Relaxed structures: R3c LiTaO3(11-20) on F-43m AlSb(110)

2 cells of LiTaO3(11-20) on 3 of AlSb(110), with [2-201] along [1-1-2]; the film is strained by +4.4% and −4.9% in the plane and +1.0% along its normal. The learned potential PET-MAD placed the film on the substrate, for up to three pairs of terminations. DFT then relaxed up to 6 Å on each side of the interface, with the rest of the substrate held and the rest of the film rigid, and the same atoms of each slab alone.

The strained slab of R3c LiTaO3(11-20) alone (32 Li, 96 O and 32 Ta atoms), relaxed in r2SCAN+rVV10:
160
Lattice="4.3594 6.1652 0 -8.7189 6.1652 0 0 0 33.6" pbc="T T F"
O -3.599 4.179 6.803
O -0.094 6.116 6.895
O -8.098 6.943 6.927
O -4.317 9.475 6.904
O -0.002 3.442 7.086
O -4.467 6.707 7.117
Li -1.834 4.648 7.32
Li -6.358 7.599 7.49
Li -4.399 11.264 7.546
Ta -3.386 8.193 7.721
O -1.713 9.361 7.668
Ta -0.65 1.723 7.814
Ta -4.958 4.836 7.754
Ta 1.002 4.988 7.762
O 2.516 6.289 7.769
Li -0.367 7.81 7.769
O 2.259 3.503 8.708
O -2.048 6.718 8.694
O -1.964 3.047 8.794
O -6.303 6.118 8.833
O -4.214 4.646 9.444
O 0.135 1.588 9.487
O 0.281 5.185 9.462
O -4.029 8.356 9.458
O 0.183 7.87 9.707
O -4.23 11.018 9.696
Ta -3.157 3.202 10.316
Ta -7.518 6.285 10.336
Ta -1.148 6.405 10.319
Ta -5.504 9.495 10.311
Li -0.298 3.377 10.402
Li -4.673 6.463 10.379
Li 1.73 6.371 10.582
Li -2.625 9.438 10.605
O -1.955 4.788 10.935
O -6.289 7.867 10.947
O -2.007 1.949 11.321
O -6.384 5.015 11.329
O 2.413 4.683 11.393
O -1.94 7.762 11.398
O 0.21 6.151 11.927
O -4.143 9.237 11.933
O 0.244 0.479 12.025
O -4.126 3.559 12.002
O 0.208 3.246 12.324
O -4.151 6.329 12.324
Li -0.314 7.892 12.949
Li -4.673 10.975 12.949
Ta -1.047 1.722 12.968
Ta -5.406 4.804 12.968
Li -2.497 4.814 12.974
Ta 1.134 4.804 12.957
Li -6.856 7.896 12.974
Ta -3.226 7.887 12.957
O 2.385 6.33 13.599
O -1.974 9.413 13.599
O 2.409 3.501 13.877
O -1.95 6.584 13.877
O -1.925 3.086 13.988
O -6.285 6.168 13.988
O 0.257 1.545 14.514
O -4.103 4.628 14.514
O 0.228 5.042 14.626
O -4.131 8.125 14.626
O 0.208 7.87 14.906
O -4.151 10.953 14.906
Ta -3.226 3.263 15.539
Li -0.314 3.268 15.531
Ta -7.585 6.346 15.539
Ta -1.047 6.346 15.55
Li -4.673 6.351 15.531
Ta -5.406 9.428 15.55
Li 1.863 6.355 15.556
Li -2.497 9.438 15.556
O -1.974 4.789 16.181
O -6.334 7.872 16.181
O -1.95 1.96 16.459
O -6.309 5.043 16.459
O 2.434 4.627 16.57
O -1.925 7.71 16.57
O 0.257 6.169 17.096
O -4.103 9.252 17.096
O 0.228 0.418 17.208
O -4.131 3.501 17.208
O 0.208 3.246 17.488
O -4.151 6.329 17.488
Ta -1.047 1.722 18.132
Ta -5.406 4.804 18.132
Li -2.497 4.814 18.138
Ta 1.134 4.804 18.12
Li -6.856 7.896 18.138
Ta -3.226 7.887 18.12
Li -0.314 7.892 18.113
Li -4.673 10.975 18.113
O 2.385 6.33 18.763
O -1.974 9.413 18.763
O 2.409 3.501 19.041
O -1.95 6.584 19.041
O -1.925 3.086 19.152
O -6.285 6.168 19.152
O 0.257 1.545 19.678
O -4.103 4.628 19.678
O 0.228 5.042 19.79
O -4.131 8.125 19.79
O 0.208 7.87 20.07
O -4.151 10.953 20.07
Ta -3.226 3.263 20.703
Li -0.314 3.268 20.696
Ta -7.585 6.346 20.703
Ta -1.047 6.346 20.714
Li -4.673 6.351 20.696
Li 1.863 6.355 20.72
Ta -5.406 9.428 20.714
Li -2.497 9.438 20.72
O -1.974 4.789 21.345
O -6.334 7.872 21.345
O -1.946 2.018 21.654
O 2.398 4.607 21.739
O -6.305 5.1 21.654
O -1.962 7.689 21.739
O 0.164 0.396 22.348
O -4.195 3.478 22.348
O 0.234 6.211 22.278
O -4.126 9.293 22.278
O 0.249 3.237 22.733
O -4.111 6.32 22.733
Li -0.444 7.896 23.079
Li -4.804 10.979 23.079
Ta -0.971 1.665 23.334
Ta -5.331 4.747 23.334
Li -2.466 4.946 23.264
Li -6.826 8.029 23.264
Ta 1.037 4.873 23.37
Ta -3.323 7.956 23.37
O 2.33 6.368 23.967
O -2.029 9.451 23.967
O -2.026 3.143 24.194
O 2.497 3.683 24.203
O -6.386 6.225 24.194
O -1.862 6.765 24.203
O 0.195 1.493 24.872
O -4.164 4.576 24.872
O 0.102 5.074 24.975
O -4.257 8.157 24.975
Ta -2.807 3.281 25.869
Ta -7.167 6.363 25.869
Ta -1.183 6.588 25.924
O 0.419 7.819 25.894
Ta -5.542 9.671 25.924
O -3.94 10.901 25.894
Li 2.068 6.541 26.028
Li -2.292 9.623 26.028
Li 0.23 3.002 26.199
Li -4.13 6.085 26.199
O -2.25 5.085 26.561
O -6.609 8.168 26.561
O -1.514 2.445 26.805
O 2.216 4.762 26.76
O -5.873 5.527 26.805
O -2.144 7.845 26.76

The interface (33 Al, 32 Li, 96 O, 33 Sb and 32 Ta atoms), relaxed in r2SCAN+rVV10:
226
Lattice="4.3594 6.1652 0 -8.7189 6.1652 0 0 0 57.6" pbc="T T F"
Sb -2.184 1.735 6.839
Sb -6.543 7.9 6.839
Sb -2.184 7.9 6.839
Al -0.007 0.486 7.649
Al -4.366 6.652 7.649
Al -0.007 6.652 7.649
Al -2.177 3.056 9.167
Al -6.537 9.221 9.167
Al -2.177 9.221 9.167
Sb -4.357 4.606 9.306
Sb 0.002 4.606 9.306
Sb -4.357 10.772 9.306
Sb -2.178 1.57 11.42
Sb -6.538 7.736 11.42
Sb -2.178 7.736 11.42
Al -0.001 0.02 11.465
Al -4.36 6.186 11.465
Al -0.001 6.186 11.465
Al -2.18 3.083 13.622
Al 2.18 3.083 13.622
Sb -4.359 4.624 13.622
Sb 0 4.624 13.622
Al -2.18 9.248 13.622
Sb -4.359 10.789 13.622
Al 0 0 15.802
Sb -2.18 1.541 15.802
Al -4.359 6.165 15.802
Al 0 6.165 15.802
Sb -6.539 7.707 15.802
Sb -2.18 7.707 15.802
Al -2.18 3.083 17.982
Al 2.18 3.083 17.982
Sb -4.359 4.624 17.982
Sb 0 4.624 17.982
Al -2.18 9.248 17.982
Sb -4.359 10.789 17.982
Al 0 0 20.161
Sb -2.18 1.541 20.161
Al -4.359 6.165 20.161
Al 0 6.165 20.161
Sb -6.539 7.707 20.161
Sb -2.18 7.707 20.161
Al -2.18 3.083 22.341
Al 2.18 3.083 22.341
Sb -4.359 4.624 22.341
Sb 0 4.624 22.341
Al -2.18 9.248 22.341
Sb -4.359 10.789 22.341
Sb -6.505 7.647 24.449
Al -8.712 6.164 24.52
Al -0.086 6.157 24.509
Sb -2.27 7.661 24.526
Sb 2.122 7.659 24.544
Al -4.395 6.034 24.592
Al 2.18 3.182 26.453
Sb -0.121 4.436 26.53
Sb -4.3 10.782 26.707
Al -2.33 2.941 26.795
Sb -4.523 4.494 26.817
Al -2.235 9.021 26.815
Al 0.028 0.31 28.671
Al -4.686 6.351 28.749
Sb -2.166 7.082 28.749
Al 0.127 5.624 28.842
Sb -6.597 8.183 28.758
Sb 1.947 7.544 28.978
Li -3.82 9.954 29.808
O -2.007 10.087 30.114
O -4.174 11.812 30.266
O 0.254 4.705 30.364
O -4.824 6.387 30.542
Li -6.624 5.823 30.958
O -0.031 2.032 31.088
O -3.661 4.228 31.054
Li -2.01 3.25 31.344
Ta 1.179 3.389 31.489
Ta -3.17 6.212 31.459
Ta -0.998 9.566 31.527
Li -0.239 6.259 31.731
Ta 3.451 6.489 31.663
O -1.732 7.771 31.855
O 2.394 4.949 31.954
O -1.781 5.107 32.401
O -6.283 8.311 32.414
O -2.053 1.627 32.531
O -6.182 4.728 32.607
O -8.503 6.244 33.141
O -3.951 6.757 33.082
O 0.358 3.654 33.192
O 0.04 9.195 33.333
O -4.057 9.494 33.526
O 0.294 6.329 33.57
Li -2.361 7.899 34.025
Ta -5.337 7.996 34.035
Li 1.906 4.892 34.127
Li -0.251 1.859 34.202
Ta -0.981 4.849 34.156
Li -4.625 4.895 34.155
Ta 1.145 7.951 34.152
Ta -3.123 11.002 34.151
O -1.894 3.268 34.736
O -6.232 6.404 34.666
O -1.888 6.218 35.128
O 2.478 6.631 35.077
O -6.239 9.304 35.13
O -1.924 9.739 35.089
O 0.273 4.662 35.715
O -4.072 7.715 35.665
O -4.033 11.302 35.799
O 0.304 8.171 35.875
O 0.276 1.756 36.088
O -4.083 4.838 36.088
Li -2.429 3.323 36.738
Ta 1.202 3.314 36.721
Li -6.788 6.406 36.738
Ta -3.157 6.396 36.721
Li -0.245 6.401 36.714
Ta 3.381 6.397 36.732
Li -4.605 9.484 36.714
Ta -0.978 9.479 36.732
O 2.454 4.84 37.363
O -1.906 7.923 37.363
O -1.882 5.093 37.641
O -6.241 8.176 37.641
O -1.857 1.595 37.752
O -6.217 4.678 37.752
O -4.035 3.137 38.278
O -8.394 6.22 38.278
O 0.296 3.552 38.39
O -4.063 6.634 38.39
O 0.276 6.38 38.67
O -4.083 9.462 38.67
Li -0.245 1.778 39.295
Li -4.605 4.86 39.295
Ta -0.978 4.855 39.314
Li 1.931 4.864 39.32
Ta -5.338 7.938 39.314
Li -2.429 7.947 39.32
Ta 1.202 7.938 39.303
Ta -3.157 11.02 39.303
O -1.906 3.299 39.945
O -6.265 6.381 39.945
O 2.478 6.635 40.223
O -1.882 9.717 40.223
O -1.857 6.219 40.334
O -6.217 9.302 40.334
O 0.325 4.678 40.86
O -4.035 7.761 40.86
O 0.296 8.176 40.972
O -4.063 11.258 40.972
O 0.276 1.756 41.252
O -4.083 4.838 41.252
Li -2.429 3.323 41.902
Ta 1.202 3.314 41.885
Li -6.788 6.406 41.902
Ta -3.157 6.396 41.885
Li -0.245 6.401 41.878
Ta 3.381 6.397 41.896
Li -4.605 9.484 41.878
Ta -0.978 9.479 41.896
O 2.454 4.84 42.527
O -1.906 7.923 42.527
O -1.882 5.093 42.805
O -6.241 8.176 42.805
O -1.857 1.595 42.916
O -6.217 4.678 42.916
O -4.035 3.137 43.442
O -8.394 6.22 43.442
O 0.296 3.552 43.554
O -4.063 6.634 43.554
O 0.276 6.38 43.834
O -4.083 9.462 43.834
Li -0.245 1.778 44.46
Li -4.605 4.86 44.46
Ta -0.978 4.855 44.478
Li 1.931 4.864 44.484
Ta -5.338 7.938 44.478
Li -2.429 7.947 44.484
Ta 1.202 7.938 44.467
Ta -3.157 11.02 44.467
O -1.906 3.299 45.109
O -6.265 6.381 45.109
O 2.475 6.643 45.406
O -1.884 9.726 45.406
O -1.881 6.201 45.493
O -6.241 9.284 45.493
O 0.342 4.727 46.044
O -4.017 7.809 46.044
O 0.274 8.182 46.101
O -4.085 11.265 46.101
O 0.21 1.812 46.45
O -4.15 4.894 46.45
Li -0.349 6.454 46.862
Li -4.708 9.537 46.862
Li -2.414 3.237 47.07
Ta 1.159 3.341 47.079
Li -6.774 6.319 47.07
Ta -3.2 6.423 47.079
Ta 3.332 6.397 47.09
Ta -1.027 9.479 47.09
O 2.562 4.76 47.747
O -1.797 7.842 47.747
O -1.776 5.169 47.969
O -6.136 8.251 47.969
O 2.279 7.526 48.16
O -2.081 10.608 48.16
O -3.874 3.279 48.455
O -8.233 6.362 48.455
O 0.238 3.514 48.7
O -4.122 6.596 48.7
Li -0.093 1.924 49.734
Ta -1.079 4.907 49.675
Li -4.452 5.007 49.734
Ta -5.439 7.989 49.675
O 0.478 6.132 49.785
Ta 1.009 8.17 49.756
O -3.882 9.215 49.785
Ta -3.35 11.253 49.756
Li 2.16 4.798 49.939
Li -2.199 7.88 49.939
O -1.837 3.076 50.347
O -6.197 6.158 50.347
O -2.263 5.913 50.56
O -6.623 8.996 50.56
O 3.901 5.516 50.693
O -0.458 8.598 50.693

The strained slab of R3c LiTaO3(11-20) alone (32 Li, 96 O and 32 Ta atoms), relaxed in r2SCAN+rVV10:
160
Lattice="4.3594 6.1652 0 -8.7189 6.1652 0 0 0 33.6" pbc="T T F"
O 1.591 6.845 6.701
O -2.768 9.927 6.701
O -0.141 4.169 6.797
O -4.501 7.252 6.797
O 0.194 1.292 7.022
O -4.166 4.375 7.021
Li -0.134 6.08 7.398
Li -4.493 9.163 7.397
O 2.542 4.343 7.595
Ta 3.055 6.357 7.609
O -1.817 7.426 7.595
Ta -1.305 9.44 7.609
Ta 0.971 3.104 7.682
Ta -3.388 6.186 7.682
Li -2.642 3.129 7.814
Li -7.002 6.211 7.815
O -2.084 4.78 8.678
O -6.443 7.863 8.678
O -1.782 1.385 8.981
O -6.142 4.468 8.981
O 0.094 8.775 9.129
O -4.266 11.858 9.129
O 0.262 3.353 9.389
O -4.097 6.435 9.389
O 0.237 6.018 9.649
O -4.123 9.1 9.649
Li -0.317 1.451 10.313
Li -4.677 4.535 10.313
Ta -1.154 4.595 10.294
Ta 1.038 7.633 10.299
Ta -5.514 7.678 10.294
Ta -3.321 10.716 10.299
Li 1.685 4.609 10.535
Li -2.674 7.691 10.535
O -2.09 3.061 10.933
O -6.449 6.143 10.933
O -1.977 5.976 11.341
O 2.309 6.33 11.294
O -6.336 9.059 11.341
O -2.051 9.413 11.294
O 0.165 4.365 11.889
O -4.195 7.448 11.889
O 0.162 7.907 11.968
O -4.197 10.99 11.968
O 0.144 1.465 12.28
O -4.215 4.548 12.28
Li -2.561 3.033 12.93
Ta 1.07 3.023 12.912
Li -6.92 6.115 12.93
Ta -3.29 6.106 12.912
Li -0.378 6.111 12.905
Ta 3.249 6.106 12.923
Li -4.737 9.194 12.905
Ta -1.111 9.189 12.923
O 2.321 4.55 13.555
O -2.038 7.632 13.555
O -2.014 4.803 13.832
O -6.373 7.886 13.832
O 2.37 7.47 13.944
O -1.989 10.552 13.944
O 0.193 9.012 14.47
O -4.167 12.094 14.47
O 0.164 3.261 14.582
O -4.196 6.344 14.582
O 0.144 6.089 14.862
O -4.215 9.172 14.862
Li -0.378 1.487 15.487
Li -4.737 4.57 15.487
Ta -1.111 4.565 15.505
Li 1.799 4.574 15.512
Ta -5.47 7.647 15.505
Ta 1.07 7.647 15.494
Li -2.561 7.657 15.512
Ta -3.29 10.73 15.494
O -2.038 3.008 16.137
O -6.398 6.091 16.137
O 2.345 6.344 16.415
O -2.014 9.427 16.415
O -1.989 5.928 16.526
O -6.349 9.011 16.526
O 0.193 4.388 17.052
O -4.167 7.471 17.052
O 0.164 7.885 17.164
O -4.195 10.968 17.164
O 0.144 1.465 17.444
O -4.215 4.548 17.444
Li -2.561 3.033 18.094
Ta 1.07 3.023 18.076
Li -6.92 6.115 18.094
Ta -3.29 6.106 18.076
Li -0.378 6.111 18.069
Ta 3.249 6.106 18.087
Li -4.737 9.194 18.069
Ta -1.111 9.189 18.087
O 2.321 4.55 18.719
O -2.038 7.632 18.719
O -2.014 4.803 18.997
O -6.373 7.886 18.997
O 2.37 7.47 19.108
O -1.989 10.552 19.108
O 0.193 9.012 19.634
O -4.167 12.094 19.634
O 0.164 3.261 19.746
O -4.196 6.344 19.746
O 0.144 6.089 20.026
O -4.215 9.172 20.026
Li -0.378 1.487 20.651
Li -4.737 4.57 20.651
Ta -1.111 4.565 20.669
Li 1.799 4.574 20.676
Ta -5.47 7.647 20.669
Ta 1.07 7.647 20.658
Li -2.561 7.657 20.676
Ta -3.29 10.73 20.658
O -2.038 3.008 21.301
O -6.398 6.091 21.301
O 2.343 6.353 21.598
O -2.016 9.435 21.598
O -2.013 5.911 21.685
O -6.373 8.993 21.685
O 0.21 4.436 22.236
O -4.149 7.519 22.236
O 0.142 7.892 22.293
O -4.217 10.974 22.293
O 0.077 1.521 22.642
O -4.282 4.604 22.642
Li -0.481 6.163 23.054
Li -4.84 9.246 23.054
Li -2.547 2.946 23.262
Ta 1.027 3.05 23.271
Li -6.906 6.029 23.262
Ta -3.332 6.133 23.271
Ta 3.2 6.106 23.282
Ta -1.159 9.189 23.282
O 2.43 4.469 23.939
O -1.929 7.552 23.939
O -1.909 4.878 24.161
O -6.268 7.961 24.161
O 2.147 7.235 24.352
O -2.213 10.318 24.352
O -4.006 2.989 24.647
O -8.366 6.071 24.647
O 0.106 3.223 24.892
O -4.254 6.306 24.892
Li -0.225 1.634 25.925
Ta -1.211 4.616 25.866
Li -4.584 4.716 25.925
Ta -5.571 7.699 25.866
Ta 0.877 7.88 25.947
Ta -3.483 10.962 25.947
O 0.346 5.842 25.977
O -4.014 8.924 25.977
Li 2.028 4.507 26.13
Li -2.331 7.59 26.13
O -1.969 2.785 26.538
O -6.329 5.868 26.538
O -2.396 5.623 26.752
O -6.755 8.705 26.752
O -0.59 8.308 26.885
O -4.95 11.391 26.885
